Relaxed point defects in WO3 (P21/c)

Each is one defect in a periodic cell, named by the atoms that it adds and removes. Nearby atoms may have rearranged, and its site needn't be the most stable one. Unless it was free, the lattice is the bulk crystal's, which may come from another functional.

One interstitial S atom (O48SW16, charge +4), loosely relaxed in HSE06:
65
Lattice="0 -10.3865 0 10.57 0 0.0106 5.0921 -5.1933 7.7446" pbc="T T T"
O 1.014 -8.546 0.032
O 3.978 -6.686 0.053
O 4.068 -1.599 0.092
O 9.277 -1.475 0.07
S 0.553 -7.116 0.344
O 2.366 -10.662 1.578
O 7.677 -5.422 1.594
O 4.994 -10.165 1.73
W 6.428 -9.059 1.69
O 10.283 -5.003 1.748
W 1.134 -3.853 1.693
W 6.495 -3.941 1.712
O 10.304 -10.137 1.846
O 5.055 -4.962 1.796
O 7.679 -10.564 1.857
O 10.821 -7.422 1.882
O 2.437 -5.354 1.858
O 5.478 -7.53 2.033
O 10.763 -2.345 2.04
W 3.984 -1.447 2.038
W 11.881 -9.358 2.059
O 2.764 -8.033 2.073
O 8.136 -7.972 2.142
O 8.099 -2.86 2.097
O 2.849 -2.801 2.116
W 9.049 -11.708 2.19
W 3.791 -6.524 2.191
W 9.016 -6.439 2.261
O 5.522 -2.354 2.264
O 3.724 -11.286 3.82
O 6.512 -9.25 3.828
O 6.648 -4.232 3.773
O 11.79 -4.073 3.838
O 9.189 -11.519 3.913
O 11.869 -9.369 3.865
O 3.901 -6.354 3.919
O 9.053 -6.147 3.963
O 4.951 -13.161 5.355
W 6.422 -3.777 5.45
O 7.599 -12.809 5.642
W 6.651 -9.073 5.556
O 10.197 -7.948 5.566
O 7.622 -7.54 5.647
W 11.914 -3.916 5.572
O 10.255 -13.214 5.727
O 12.937 -12.787 5.671
W 3.796 -11.476 5.659
W 11.654 -8.914 5.738
O 4.968 -8.02 5.74
O 12.879 -7.627 5.683
O 5.336 -10.589 5.871
O 7.981 -10.229 5.908
O 13.243 -5.078 5.908
O 10.643 -10.557 5.995
O 10.583 -5.374 5.97
O 5.366 -5.335 6.002
W 9.253 -11.756 6.068
O 13.247 -10.201 6.146
W 4.006 -6.535 6.081
W 9.056 -6.294 6.113
O 7.911 -4.949 6.223
O 11.732 -14.098 7.715
O 14.742 -12.169 7.672
O 6.443 -8.916 7.717
O 11.59 -8.766 7.718

One interstitial S atom (O48SW16, charge +3, atomic moments summing to 1 μB), loosely relaxed in HSE06:
65
Lattice="0 -10.3865 0 10.57 0 0.0106 5.0921 -5.1933 7.7446" pbc="T T T"
O 1.02 -8.551 0.034
O 4.042 -1.581 0.041
O 3.979 -6.687 0.062
O 9.268 -1.483 0.073
S 0.563 -7.123 0.346
O 2.345 -10.632 1.647
O 7.674 -5.432 1.574
O 4.986 -10.147 1.715
W 6.445 -9.073 1.687
O 10.292 -4.997 1.732
W 1.148 -3.868 1.687
O 10.278 -10.13 1.847
O 5.052 -4.965 1.815
W 6.458 -3.9 1.801
O 7.665 -10.591 1.852
O 10.844 -7.416 1.893
O 2.443 -5.355 1.856
O 5.48 -7.539 2.037
O 10.764 -2.348 2.036
W 3.937 -1.41 1.975
W 11.837 -9.33 2.13
O 2.77 -8.031 2.091
O 8.138 -7.997 2.127
O 8.121 -2.874 2.12
O 2.832 -2.788 2.088
W 9.064 -11.723 2.195
W 3.801 -6.542 2.194
W 8.991 -6.437 2.211
O 5.514 -2.337 2.174
O 3.776 -11.329 3.826
O 6.494 -9.278 3.819
O 6.63 -4.209 3.791
O 11.799 -4.06 3.83
O 9.193 -11.522 3.92
O 11.823 -9.34 3.899
O 3.919 -6.345 3.922
O 9.037 -6.139 3.918
O 4.958 -13.169 5.381
W 6.641 -9.08 5.547
W 6.445 -3.787 5.492
W 3.82 -11.493 5.63
O 10.183 -7.952 5.595
O 7.608 -7.557 5.605
W 11.912 -3.905 5.567
O 10.257 -13.214 5.723
O 7.605 -12.809 5.657
O 12.938 -12.794 5.686
O 4.968 -8.017 5.734
O 12.897 -7.61 5.684
O 5.344 -10.587 5.9
O 7.984 -10.233 5.905
W 11.686 -8.899 5.869
O 10.594 -5.371 5.939
O 13.247 -5.072 5.907
O 10.639 -10.564 6.018
W 9.092 -6.334 6.045
O 5.363 -5.338 6.03
W 9.262 -11.741 6.074
O 13.237 -10.206 6.072
W 4 -6.529 6.081
O 7.908 -4.977 6.154
O 11.736 -14.108 7.71
O 14.745 -12.162 7.701
O 6.452 -8.914 7.707
O 11.619 -8.748 7.732

One interstitial S atom (O48SW16, charge +2), loosely relaxed in HSE06:
65
Lattice="0 -10.3865 0 10.57 0 0.0106 5.0921 -5.1933 7.7446" pbc="T T T"
O 4.139 -6.754 0.061
O 9.199 -6.531 0.056
O 9.358 -1.555 0.058
O 3.937 -1.469 0.07
S 1.283 -6.281 0.755
O 7.691 -10.657 1.664
W 1.284 -9.252 1.698
W 6.536 -9.244 1.654
O 2.35 -5.537 1.677
W 6.436 -3.915 1.682
W 11.617 -3.931 1.676
O 2.365 -10.654 1.819
O 5.016 -10.184 1.785
O 10.291 -10.118 1.808
O 11.015 -7.166 1.786
O 4.948 -4.962 1.759
O 7.511 -5.479 1.928
O 8.208 -8.076 2.011
O 10.021 -4.793 1.97
O 5.496 -2.348 2.036
O 2.912 -8.05 2.074
O 2.798 -2.898 2.066
O 8.097 -2.866 2.089
W 9.143 -11.784 2.186
O 5.63 -7.581 2.23
W 4.09 -6.679 2.218
W 8.989 -6.47 2.191
O 10.774 -2.329 2.157
W 3.864 -1.468 2.165
O 11.702 -9.083 3.748
O 6.62 -9.376 3.81
O 11.847 -4.184 3.799
O 6.427 -4.03 3.823
O 3.877 -11.56 3.881
O 9.075 -11.459 3.893
O 9.183 -6.42 3.918
O 3.883 -6.273 3.896
W 6.472 -9.004 5.512
W 11.719 -8.945 5.514
O 4.936 -8.01 5.541
W 11.751 -3.829 5.517
O 10.226 -13.203 5.557
O 12.896 -12.829 5.64
O 7.613 -7.63 5.645
W 6.435 -3.775 5.551
O 4.916 -13.173 5.738
O 7.618 -12.812 5.679
O 10.188 -8.014 5.733
O 12.882 -7.603 5.673
O 13.191 -10.216 5.832
O 5.315 -10.574 5.934
O 10.628 -10.579 5.883
O 7.95 -5.033 5.907
W 14.375 -11.566 6.049
O 5.367 -5.394 5.961
O 10.633 -5.407 5.963
O 13.247 -5.052 6.018
W 9.165 -11.61 6.08
O 7.929 -10.26 6.098
W 9.118 -6.385 6.084
W 14.453 -6.408 6.087
O 6.445 -14.157 7.717
O 11.629 -14.069 7.696
O 11.702 -8.96 7.707
O 6.291 -8.766 7.711

One interstitial S atom (O48SW16), loosely relaxed in HSE06:
65
Lattice="0 -10.3865 0 10.57 0 0.0106 5.0921 -5.1933 7.7446" pbc="T T T"
O 9.269 -1.6 0.02
O 9.346 -6.612 0.058
O 4.18 -1.413 0.074
O 2.495 -10.632 1.605
O 10.343 -10.216 1.637
W 1.315 -9.297 1.59
W 6.538 -3.98 1.633
W 6.495 -9.066 1.684
O 2.447 -5.365 1.719
O 7.754 -5.364 1.715
O 5.061 -5.006 1.697
W 1.166 -3.882 1.665
O 7.732 -10.565 1.766
O 5.085 -10.173 1.923
O 10.282 -4.947 1.875
O 2.842 -2.811 1.949
O 8.184 -8.028 2.008
O 5.511 -7.535 2.033
O 2.836 -8.045 2.089
O 10.902 -7.585 2.112
W 3.833 -6.532 2.136
O 8.105 -2.819 2.123
O 10.788 -2.341 2.058
W 3.979 -11.818 2.182
W 9.116 -11.72 2.154
O 5.53 -2.398 2.177
W 9.134 -6.512 2.358
S 11.222 -6.83 3.544
O 11.76 -9.513 3.733
O 6.656 -9.204 3.824
O 6.493 -4.179 3.828
O 11.916 -4.018 3.804
O 3.749 -11.528 3.887
O 9.199 -11.444 3.878
O 3.886 -6.277 3.861
O 8.533 -6.29 3.999
W 11.613 -8.911 5.403
W 11.833 -3.931 5.548
W 6.402 -3.752 5.525
O 10.208 -13.253 5.613
O 4.89 -13.161 5.587
O 7.593 -12.783 5.555
W 6.551 -9.141 5.564
O 4.916 -8.033 5.58
O 12.872 -7.648 5.611
O 10.011 -8.098 5.709
O 10.551 -5.478 5.669
O 12.866 -12.841 5.776
O 5.297 -10.575 5.829
O 10.615 -10.581 5.95
O 7.951 -10.263 5.947
O 7.504 -7.607 5.914
O 13.182 -5.122 5.935
W 9.236 -11.731 6.019
O 13.146 -10.199 5.971
W 14.512 -6.553 6.041
O 5.302 -5.378 5.988
W 14.315 -11.549 6.09
W 8.991 -6.39 6.104
O 7.895 -4.97 6.14
O 11.585 -14.194 7.678
O 6.379 -14.001 7.655
O 9.096 -11.963 7.746
O 6.271 -8.981 7.677
O 11.668 -8.828 7.674

One interstitial S atom (O48SW16, charge +1, atomic moments summing to 1 μB), loosely relaxed in HSE06:
65
Lattice="0 -10.3865 0 10.57 0 0.0106 5.0921 -5.1933 7.7446" pbc="T T T"
O 9.045 -6.407 0.043
O 3.756 -1.318 0.048
O 4.154 -6.758 0.058
O 9.406 -1.53 0.052
S 1.295 -6.339 0.671
O 7.7 -10.622 1.648
O 10.945 -7.233 1.636
W 1.422 -9.195 1.713
W 6.521 -9.203 1.66
O 2.311 -5.594 1.661
W 11.653 -3.861 1.667
W 6.613 -3.844 1.671
O 5.024 -10.245 1.826
O 10.332 -10.095 1.846
O 5.015 -5.012 1.804
O 5.433 -2.424 1.771
O 8.151 -8.046 1.982
O 10.09 -4.852 1.973
O 2.768 -2.927 2.02
O 8.089 -2.789 2.045
O 2.351 -10.681 2.05
O 2.892 -8.057 2.068
W 9.213 -11.605 2.181
W 4.112 -6.544 2.222
W 9.033 -6.471 2.215
O 7.547 -5.452 2.152
O 10.76 -2.344 2.171
W 3.897 -1.461 2.163
O 5.547 -7.631 2.274
O 6.623 -9.41 3.821
O 11.593 -8.952 3.77
O 11.848 -4.204 3.817
O 6.31 -3.843 3.815
O 4.023 -11.749 3.896
O 9.057 -11.421 3.901
O 9.327 -6.554 3.93
O 3.818 -6.236 3.909
O 10.215 -13.202 5.544
W 6.471 -9.028 5.516
W 11.701 -8.943 5.525
O 4.933 -8.002 5.517
W 11.747 -3.855 5.526
O 12.889 -12.85 5.645
O 13.18 -10.242 5.628
O 7.614 -7.648 5.616
W 6.418 -3.767 5.552
O 7.612 -12.816 5.715
O 12.883 -7.611 5.726
O 7.937 -5.044 5.686
O 4.92 -13.179 5.948
O 5.277 -10.561 5.931
O 10.617 -10.58 5.873
O 10.192 -8.019 5.925
O 5.355 -5.394 5.901
W 14.344 -11.569 6.046
O 10.606 -5.401 5.996
O 13.224 -5.062 6.047
W 9.169 -11.63 6.081
O 7.909 -10.274 6.108
W 9.088 -6.385 6.064
W 14.453 -6.424 6.075
O 6.58 -14.354 7.714
O 11.569 -14.05 7.701
O 11.868 -9.132 7.688
O 6.259 -8.746 7.685

One interstitial F atom (FO48W16, charge -1), loosely relaxed in r2SCAN:
65
Lattice="0 -10.3865 0 10.57 0 0.0106 5.0921 -5.1933 7.7446" pbc="T T T"
O 3.979 -6.88 0.048
O 9.2 -6.695 0.086
O 3.905 -1.726 0.103
O 9.234 -1.692 0.064
O 5.009 -5.005 1.611
O 7.733 -10.567 1.699
O 10.318 -10.204 1.651
W 1.247 -9.193 1.656
W 6.537 -9.17 1.699
O 2.42 -5.393 1.669
O 10.307 -4.963 1.745
W 1.253 -3.975 1.686
W 6.507 -3.99 1.672
O 2.426 -10.581 1.78
O 5.062 -10.195 1.807
O 7.695 -5.36 1.837
O 10.782 -7.563 2.091
O 5.494 -2.351 2.109
W 3.924 -11.802 2.212
W 9.196 -11.785 2.222
O 2.787 -8 2.224
O 8.094 -7.986 2.188
O 5.481 -7.564 2.194
W 3.914 -6.592 2.205
W 9.233 -6.585 2.242
O 2.798 -2.829 2.239
O 8.066 -2.801 2.243
O 10.765 -2.37 2.2
O 11.649 -9.359 3.836
O 11.85 -4.213 3.831
O 6.243 -4.108 3.77
O 3.911 -11.418 3.935
O 9.164 -11.347 3.924
O 6.583 -9.379 3.856
O 3.88 -6.146 3.902
O 9.269 -6.248 3.954
O 10.222 -13.211 5.54
O 7.599 -12.854 5.534
O 12.871 -7.59 5.54
W 6.363 -3.807 5.503
W 11.781 -3.827 5.548
O 12.877 -12.779 5.607
W 6.528 -8.973 5.571
W 11.638 -8.953 5.554
O 4.959 -7.976 5.563
O 7.716 -5.187 5.611
O 4.871 -13.17 5.678
O 10.188 -7.927 5.681
O 7.685 -7.633 5.653
O 13.216 -10.172 5.994
O 10.789 -5.497 5.953
W 9.126 -11.67 6.085
W 14.391 -11.525 6.11
O 10.602 -10.584 6.075
O 5.34 -10.549 6.068
O 7.927 -10.282 6.09
W 14.392 -6.462 6.102
O 5.275 -5.37 6.094
O 13.256 -5.01 6.091
W 9.118 -6.173 6.234
F 9.092 -14.962 7.338
O 6.474 -14.038 7.682
O 11.658 -13.998 7.722
O 6.399 -8.757 7.723
O 11.753 -8.803 7.705

One interstitial F atom (FO48W16, charge +1), loosely relaxed in r2SCAN:
65
Lattice="0 -10.3865 0 10.57 0 0.0106 5.0921 -5.1933 7.7446" pbc="T T T"
O 3.928 -6.767 0.031
O 6.726 -3.611 0.049
O 9.239 -1.564 0.029
F 10.752 -7.316 1.411
O 10.285 -10.148 1.623
W 6.548 -9.17 1.632
W 1.245 -3.983 1.631
O 2.34 -10.595 1.732
O 7.677 -10.589 1.694
O 4.986 -10.11 1.668
W 1.184 -9.13 1.694
O 2.391 -5.387 1.689
O 4.975 -4.9 1.707
O 10.248 -4.902 1.652
O 7.598 -5.388 1.878
W 6.378 -3.828 1.915
O 5.489 -2.256 2.046
W 3.802 -11.66 2.134
O 2.832 -8.037 2.143
O 8.151 -8.012 2.093
O 5.51 -7.508 2.109
W 9.028 -6.431 2.094
O 2.826 -2.788 2.138
O 10.793 -2.32 2.13
W 9.221 -11.785 2.193
W 3.919 -6.616 2.168
O 8.108 -2.812 2.226
O 11.105 -8.292 3.315
O 6.481 -9.345 3.791
O 9.303 -6.28 3.825
O 11.746 -4.177 3.788
O 6.392 -4.073 3.83
O 3.919 -11.383 3.868
O 9.207 -11.336 3.9
O 11.767 -9.419 3.927
O 3.877 -6.19 3.879
O 7.564 -12.736 5.546
O 12.842 -12.731 5.471
W 6.425 -8.944 5.505
O 7.573 -7.545 5.522
W 11.712 -3.753 5.497
O 10.157 -13.191 5.564
O 4.87 -7.993 5.557
O 12.814 -7.502 5.627
O 4.897 -13.227 5.695
O 10.177 -8.083 5.723
W 6.597 -3.842 5.668
O 8.012 -4.997 5.813
O 13.261 -10.149 5.851
W 11.882 -8.998 5.929
W 14.495 -11.7 5.993
O 5.345 -10.581 6.018
O 7.961 -10.154 5.997
W 9.237 -6.516 6.009
O 5.386 -5.404 6.04
O 10.661 -5.41 6.003
O 13.27 -4.932 5.996
W 9.136 -11.531 6.067
O 10.668 -10.604 6.143
W 14.413 -6.338 6.063
O 6.522 -14.036 7.653
O 11.698 -13.973 7.66
O 14.105 -11.818 7.698
O 6.418 -8.765 7.666
O 9.022 -6.704 7.747

One interstitial F atom (FO48W16, charge +3), loosely relaxed in r2SCAN:
65
Lattice="0 -10.3865 0 10.57 0 0.0106 5.0921 -5.1933 7.7446" pbc="T T T"
O 9.166 -1.499 0.047
O 6.647 -3.316 0.178
W 1.256 -9.191 1.416
O 2.357 -10.574 1.468
O 4.959 -10.136 1.645
O 10.288 -10.061 1.585
W 6.433 -9.07 1.608
O 7.656 -5.312 1.625
O 10.285 -4.943 1.613
W 1.148 -3.844 1.604
O 2.402 -5.316 1.712
O 4.986 -4.915 1.67
O 7.665 -10.507 1.756
O 8.048 -7.928 2.045
O 5.392 -7.497 2
F 10.797 -7.452 1.969
W 6.404 -3.915 2.011
O 10.727 -2.282 2.03
O 2.708 -8.027 2.135
W 3.77 -6.515 2.144
W 9.04 -6.439 2.062
O 2.779 -2.727 2.095
W 3.886 -11.708 2.161
W 9.098 -11.681 2.19
O 8.069 -2.751 2.337
O 5.453 -2.315 2.323
O 11.687 -8.899 3.524
O 6.425 -9.243 3.749
O 11.733 -4.08 3.749
O 3.726 -11.247 3.847
O 9.17 -6.216 3.79
O 6.483 -4.356 3.806
O 9.295 -11.233 3.887
O 3.846 -6.197 3.859
O 11.829 -9.942 4.244
O 4.951 -13.192 5.417
O 7.617 -12.772 5.372
O 10.172 -13.124 5.548
O 12.867 -12.721 5.539
W 6.4 -8.92 5.472
O 7.613 -7.553 5.535
W 11.696 -3.734 5.469
O 10.26 -8.09 5.586
O 4.885 -7.917 5.573
O 12.864 -7.586 5.616
W 6.665 -3.878 5.597
O 5.325 -10.553 5.914
O 7.912 -10.173 5.923
O 10.623 -5.386 5.909
O 13.204 -4.961 5.935
W 3.981 -11.772 5.972
W 9.103 -11.521 6.032
W 9.287 -6.598 6.001
O 7.992 -5.008 5.958
W 14.402 -6.311 6.078
O 5.338 -5.318 6.087
W 11.926 -8.989 6.202
O 10.63 -10.541 6.271
O 13.267 -10.172 6.253
O 6.422 -13.767 7.5
O 11.649 -14 7.627
O 6.398 -8.761 7.627
O 8.911 -11.96 7.732
O 14.457 -12.043 7.72
O 9.183 -6.805 7.74

One interstitial F atom (FO48W16, atomic moments summing to 0.9 μB), loosely relaxed in r2SCAN:
65
Lattice="0 -10.3865 0 10.57 0 0.0106 5.0921 -5.1933 7.7446" pbc="T T T"
O 9.255 -6.8 0.049
O 3.943 -1.651 0.028
O 9.242 -1.646 0.042
O 3.953 -6.78 0.081
F 1.443 -5.792 0.468
W 1.16 -4.055 1.54
W 6.562 -9.274 1.645
O 7.722 -10.646 1.693
O 2.427 -10.536 1.691
O 5.035 -10.23 1.659
O 10.317 -10.2 1.682
W 1.207 -9.115 1.668
O 7.653 -5.409 1.705
O 5.031 -5.018 1.664
O 10.152 -4.889 1.741
W 6.499 -3.938 1.666
O 2.507 -5.306 2.066
O 2.724 -2.82 2.136
O 10.77 -2.422 2.142
W 3.829 -11.789 2.176
W 9.251 -11.823 2.208
O 2.803 -7.969 2.19
O 8.082 -8.037 2.189
O 5.543 -7.628 2.169
O 10.73 -7.56 2.185
W 4.042 -6.653 2.223
W 9.13 -6.571 2.206
O 8.082 -2.829 2.203
O 5.427 -2.406 2.157
O 6.49 -9.457 3.803
O 11.768 -9.425 3.826
O 6.476 -4.232 3.836
O 11.702 -4.181 3.81
O 3.83 -11.397 3.89
O 9.219 -11.405 3.916
O 4.02 -6.215 3.929
O 9.125 -6.17 3.916
O 7.59 -12.792 5.545
O 12.868 -12.806 5.548
W 6.457 -9.006 5.503
W 11.739 -9 5.53
O 4.898 -8.024 5.541
O 7.589 -7.602 5.483
O 12.879 -7.607 5.525
W 6.452 -3.806 5.539
W 11.731 -3.822 5.524
O 4.897 -13.209 5.567
O 10.178 -13.212 5.637
O 10.182 -8.02 5.563
O 5.32 -10.58 6.015
O 7.945 -10.211 6.014
O 13.21 -10.227 6.048
O 10.621 -5.417 6.049
O 13.229 -5.049 5.98
W 9.133 -11.608 6.098
W 14.406 -11.612 6.077
O 10.622 -10.588 6.081
W 9.118 -6.422 6.069
W 14.436 -6.427 6.078
O 5.348 -5.394 6.102
O 7.932 -5.026 6.061
O 6.385 -8.623 7.647
O 11.735 -14.024 7.692
O 6.39 -13.931 7.702
O 11.69 -8.747 7.699

One interstitial F atom (FO48W16, charge +2, atomic moments summing to 0.9 μB), loosely relaxed in r2SCAN:
65
Lattice="0 -10.3865 0 10.57 0 0.0106 5.0921 -5.1933 7.7446" pbc="T T T"
O 4.009 -1.575 0.019
O 9.171 -1.519 0.019
O 6.68 -3.407 0.13
O 10.299 -10.106 1.534
W 1.251 -9.194 1.477
O 2.363 -10.586 1.556
O 4.98 -10.122 1.638
W 6.472 -9.084 1.619
O 10.279 -4.916 1.588
W 1.178 -3.876 1.616
O 2.404 -5.328 1.738
O 7.651 -5.341 1.702
O 4.984 -4.91 1.659
O 7.683 -10.521 1.757
F 10.825 -7.372 1.805
O 5.441 -7.49 1.994
W 6.39 -3.889 1.959
O 10.764 -2.283 2.034
O 2.755 -8.041 2.136
O 8.094 -7.953 2.101
W 3.792 -6.567 2.142
W 9.05 -6.438 2.082
W 3.875 -11.692 2.167
W 9.135 -11.709 2.184
O 2.804 -2.737 2.16
O 5.485 -2.287 2.24
O 8.093 -2.773 2.285
O 11.376 -8.757 3.465
O 6.423 -9.268 3.762
O 9.245 -6.218 3.808
O 6.453 -4.281 3.8
O 11.697 -4.103 3.764
O 3.809 -11.257 3.866
O 9.286 -11.281 3.884
O 3.883 -6.22 3.86
O 11.706 -9.829 4.16
O 7.594 -12.757 5.394
O 4.925 -13.208 5.482
O 12.857 -12.718 5.499
W 6.431 -8.928 5.486
O 7.593 -7.532 5.511
W 11.711 -3.737 5.484
O 10.168 -13.139 5.59
O 4.881 -7.956 5.597
O 12.839 -7.565 5.582
W 6.651 -3.861 5.591
O 10.205 -8.084 5.672
O 7.929 -10.162 5.911
O 7.994 -4.996 5.918
O 13.219 -4.958 5.911
W 3.976 -11.751 5.981
O 5.337 -10.564 5.975
W 9.271 -6.566 6.024
O 10.633 -5.387 5.975
W 9.13 -11.523 6.067
O 13.259 -10.168 6.141
W 11.92 -9 6.098
W 14.415 -6.329 6.052
O 5.348 -5.343 6.072
O 10.616 -10.559 6.331
O 6.449 -13.817 7.538
O 11.71 -13.989 7.64
O 6.459 -8.757 7.645
O 8.862 -11.977 7.746
O 14.352 -12.004 7.72

One interstitial F atom (FO48W16, charge +3), loosely relaxed in HSE06:
65
Lattice="0 -10.3865 0 10.57 0 0.0106 5.0921 -5.1933 7.7446" pbc="T T T"
O 9.149 -1.443 0.042
O 6.667 -3.318 0.212
W 1.26 -9.18 1.397
O 2.37 -10.546 1.482
O 10.31 -10.062 1.589
W 6.426 -9.074 1.604
O 10.308 -4.976 1.638
W 1.141 -3.851 1.599
O 4.971 -10.159 1.671
O 7.68 -5.284 1.656
O 5.004 -4.944 1.678
O 7.679 -10.482 1.797
O 2.42 -5.291 1.764
O 8.023 -7.908 2.009
O 5.367 -7.52 1.958
F 10.772 -7.492 1.959
W 6.393 -3.924 2.025
O 10.7 -2.303 1.978
O 2.67 -8.011 2.132
W 3.758 -6.528 2.145
W 9.033 -6.442 2.058
O 2.757 -2.702 2.054
W 3.879 -11.713 2.158
W 9.091 -11.681 2.189
O 8.045 -2.726 2.336
O 5.43 -2.338 2.299
O 11.684 -8.921 3.538
O 11.714 -4.02 3.75
O 3.727 -11.29 3.844
O 6.408 -9.192 3.751
O 9.175 -6.269 3.782
O 6.466 -4.341 3.81
O 9.316 -11.268 3.88
O 3.863 -6.25 3.855
O 11.839 -9.907 4.265
O 4.981 -13.168 5.438
O 7.648 -12.796 5.383
W 6.403 -8.915 5.47
W 11.699 -3.727 5.468
O 10.195 -13.099 5.594
O 12.891 -12.745 5.57
O 10.304 -8.071 5.601
O 4.91 -7.896 5.615
O 7.641 -7.579 5.56
O 12.883 -7.618 5.641
W 6.676 -3.875 5.593
O 5.302 -10.53 5.886
O 7.896 -10.195 5.874
O 10.601 -5.367 5.877
O 7.978 -5.034 5.925
O 13.185 -4.986 5.883
W 3.986 -11.766 5.978
W 9.11 -11.507 6.036
W 9.293 -6.597 5.997
W 14.403 -6.302 6.077
O 5.32 -5.295 6.073
O 10.617 -10.501 6.244
O 13.242 -10.195 6.237
W 11.928 -8.985 6.249
O 6.43 -13.79 7.484
O 11.65 -14.054 7.629
O 6.401 -8.819 7.627
O 14.472 -12.016 7.722
O 8.889 -11.905 7.726
O 9.186 -6.771 7.729

One interstitial F atom (FO48W16, charge +2, atomic moments summing to 0.8 μB), loosely relaxed in HSE06:
65
Lattice="0 -10.3865 0 10.57 0 0.0106 5.0921 -5.1933 7.7446" pbc="T T T"
O 3.76 -6.731 0.005
O 9.137 -1.468 0.025
O 6.697 -3.44 0.15
O 10.31 -10.107 1.55
W 1.246 -9.183 1.482
O 2.377 -10.547 1.57
W 6.464 -9.094 1.613
O 10.288 -4.943 1.613
W 1.169 -3.887 1.61
O 4.991 -10.146 1.659
O 7.67 -5.315 1.731
O 5.003 -4.935 1.674
O 7.69 -10.499 1.804
F 10.798 -7.389 1.754
O 2.42 -5.3 1.792
O 5.412 -7.514 1.957
W 6.385 -3.896 1.972
O 10.73 -2.307 1.986
O 2.724 -8.01 2.136
O 8.067 -7.936 2.056
W 9.042 -6.443 2.073
O 2.775 -2.711 2.105
W 3.867 -11.697 2.159
W 9.129 -11.709 2.192
W 3.79 -6.567 2.151
O 5.454 -2.309 2.211
O 8.067 -2.746 2.299
O 11.352 -8.73 3.48
O 6.404 -9.215 3.762
O 9.248 -6.278 3.793
O 6.44 -4.252 3.807
O 11.678 -4.047 3.762
O 3.805 -11.306 3.856
O 9.313 -11.309 3.886
O 3.907 -6.259 3.865
O 11.719 -9.759 4.174
O 7.627 -12.783 5.416
O 4.957 -13.192 5.502
O 12.883 -12.746 5.527
W 6.433 -8.926 5.482
O 7.623 -7.561 5.536
W 11.714 -3.734 5.479
O 10.191 -13.119 5.633
O 4.91 -7.931 5.641
O 12.872 -7.596 5.609
W 6.66 -3.862 5.602
O 10.253 -8.069 5.678
O 5.323 -10.548 5.936
O 7.914 -10.185 5.871
O 10.613 -5.373 5.927
O 7.982 -5.027 5.886
O 13.202 -4.983 5.87
W 3.983 -11.749 5.979
W 9.281 -6.571 6.015
W 9.134 -11.515 6.072
O 13.251 -10.198 6.121
W 11.933 -9.006 6.119
W 14.417 -6.32 6.063
O 5.334 -5.323 6.077
O 10.605 -10.533 6.311
O 6.46 -13.848 7.538
O 11.707 -14.047 7.64
O 6.452 -8.819 7.642
O 14.361 -11.976 7.713
O 9.119 -6.741 7.746

One interstitial F atom (FO48W16, charge +1), loosely relaxed in HSE06:
65
Lattice="0 -10.3865 0 10.57 0 0.0106 5.0921 -5.1933 7.7446" pbc="T T T"
O 3.915 -6.71 0.037
O 9.23 -1.51 0.035
O 6.746 -3.674 0.058
F 10.729 -7.339 1.376
W 6.543 -9.175 1.625
W 1.242 -3.987 1.624
O 7.699 -10.562 1.739
O 10.307 -10.163 1.658
O 5.001 -10.129 1.684
W 1.178 -9.123 1.709
O 2.413 -5.362 1.734
O 4.994 -4.919 1.738
O 10.272 -4.932 1.664
O 2.36 -10.558 1.775
O 7.62 -5.362 1.92
W 6.377 -3.831 1.919
O 5.472 -2.273 1.989
W 3.799 -11.662 2.13
O 2.805 -8.012 2.13
O 8.12 -7.984 2.051
O 5.49 -7.525 2.068
W 9.026 -6.433 2.096
O 2.807 -2.764 2.089
O 10.773 -2.342 2.09
W 9.218 -11.79 2.195
W 3.914 -6.618 2.172
O 8.091 -2.796 2.204
O 11.085 -8.28 3.333
O 6.466 -9.293 3.784
O 9.292 -6.312 3.817
O 11.732 -4.123 3.782
O 6.379 -4.022 3.842
O 3.935 -11.444 3.857
O 9.225 -11.386 3.902
O 11.751 -9.363 3.945
O 3.891 -6.238 3.884
O 12.863 -12.752 5.498
W 6.431 -8.94 5.498
O 7.596 -7.566 5.539
W 11.717 -3.749 5.492
O 10.177 -13.171 5.604
O 7.589 -12.762 5.588
O 4.894 -7.971 5.595
O 4.917 -13.214 5.739
O 10.208 -8.064 5.735
O 12.844 -7.531 5.67
W 6.608 -3.85 5.676
O 13.241 -10.18 5.809
O 7.987 -5.024 5.786
O 7.939 -10.18 5.945
W 11.898 -9.012 5.938
W 3.937 -11.704 5.986
O 5.325 -10.559 5.976
W 9.246 -6.523 6.005
O 5.366 -5.382 6.028
O 10.635 -5.39 5.957
O 13.243 -4.96 5.951
W 9.136 -11.53 6.071
O 10.646 -10.582 6.125
W 14.415 -6.333 6.068
O 6.515 -14.071 7.671
O 11.701 -14.029 7.655
O 14.115 -11.763 7.692
O 6.425 -8.821 7.659
O 9.014 -6.656 7.732
